Relaxed structures from a DFT study of the gas-phase protolysis Pt(CH3)2(cod) + CH3OH → Pt(CH3O)(CH3)(cod) + CH4; cod: 1,5-cyclooctadiene

They can include metastable forms and fragments. Learned potentials proposed many of the starting structures.

A free molecule (10 C, 18 H, 1 O and 1 Pt atoms, singlet), relaxed in ωB97X-D3(BJ):
30
pbc="F F F"
Pt -0.681 -0.246 -0.226
C -2.328 -1.126 0.598
H -2.527 -2.078 0.08
H -3.209 -0.478 0.456
H -2.221 -1.335 1.676
C -2.723 -0.727 -2.37
H -2.886 -0.577 -3.453
H -2.843 -1.81 -2.165
H -3.539 -0.201 -1.836
O -1.453 -0.245 -2.039
C -0.113 0.516 1.65
H -0.988 0.496 2.31
C 0.547 -0.714 1.435
H 0.115 -1.59 1.931
C 2.023 -0.839 1.065
H 2.586 -0.015 1.526
H 2.423 -1.76 1.516
C 2.267 -0.888 -0.456
H 3.311 -0.61 -0.686
H 2.142 -1.925 -0.803
C 1.313 -0.032 -1.263
H 1.057 -0.4 -2.261
C 0.901 1.243 -0.946
H 0.335 1.785 -1.711
C 1.402 2.038 0.246
H 2.433 1.738 0.481
H 1.455 3.1 -0.036
C 0.496 1.895 1.484
H 1.048 2.177 2.399
H -0.341 2.606 1.398
